Relaxed crystal structures

Sr3LaZnRuO8 (Amm2), relaxed in r2SCAN:
{"group": "Amm2", "cell": {"a": 5.56, "b": 5.541, "c": 12.577}, "sites": [["Sr", "2a", 0, 0, 0], ["Sr", "2a", 0, 0, 0.2842], ["Sr", "2b", 0.5, 0, 0.4975], ["La", "2b", 0.5, 0, 0.7844], ["Zn", "2b", 0.5, 0, 0.1411], ["Ru", "2a", 0, 0, 0.6394], ["O", "2a", 0, 0, 0.4828], ["O", "2a", 0, 0, 0.8019], ["O", "2b", 0.5, 0, 0.3087], ["O", "2b", 0.5, 0, 0.9638], ["O", "8f", 0.2454, 0.2427, 0.643]]}

ZnMnSn2O6 (R3), relaxed in r2SCAN:
{"group": "R3", "cell": {"a": 5.336, "c": 14.253}, "sites": [["Zn", "3a", 0, 0, 0], ["Mn", "3a", 0, 0, 0.2715], ["Sn", "3a", 0, 0, 0.4846], ["Sn", "3a", 0, 0, 0.7857], ["O", "9b", 0.0062, 0.6984, 0.3881], ["O", "9b", 0.0436, 0.3595, 0.5492]]}

ZnCoFe4O8 (F-43m), relaxed in r2SCAN:
{"group": "F-43m", "cell": {"a": 8.411}, "sites": [["Zn", "4a", 0, 0, 0], ["Co", "4c", 0.25, 0.25, 0.25], ["Fe", "16e", 0.6249, 0.6249, 0.6249], ["O", "16e", 0.3835, 0.3835, 0.3835], ["O", "16e", 0.865, 0.865, 0.865]]}

ZnCoFe4O8 (R3m), relaxed in r2SCAN:
{"group": "R3m", "cell": {"a": 5.947, "c": 14.43}, "sites": [["Zn", "3a", 0, 0, 0], ["Fe", "3a", 0, 0, 0.2455], ["Co", "3a", 0, 0, 0.6234], ["Fe", "9b", 0.1683, 0.8317, 0.4554], ["O", "3a", 0, 0, 0.378], ["O", "3a", 0, 0, 0.8644], ["O", "9b", 0.8398, 0.1602, 0.5357], ["O", "9b", 0.1555, 0.8445, 0.7115]]}

SrCuZn(PO4)2 (P-1), relaxed in r2SCAN:
{"group": "P-1", "cell": {"a": 5.56, "b": 6.684, "c": 9.126, "alpha": 109.11, "beta": 102.11, "gamma": 99.53}, "sites": [["Sr", "2i", 0.2443, 0.2004, 0.4402], ["Cu", "2i", 0.1368, 0.8496, 0.0446], ["Zn", "2i", 0.4988, 0.405, 0.1408], ["P", "2i", 0.1045, 0.5758, 0.2603], ["P", "2i", 0.3413, 0.0248, 0.7981], ["O", "2i", 0.1209, 0.9307, 0.8552], ["O", "2i", 0.1261, 0.4069, 0.0998], ["O", "2i", 0.1499, 0.8013, 0.2476], ["O", "2i", 0.1569, 0.481, 0.7095], ["O", "2i", 0.2436, 0.9877, 0.6214], ["O", "2i", 0.318, 0.5635, 0.3911], ["O", "2i", 0.4439, 0.0984, 0.1762], ["O", "2i", 0.4609, 0.2707, 0.9054]]}
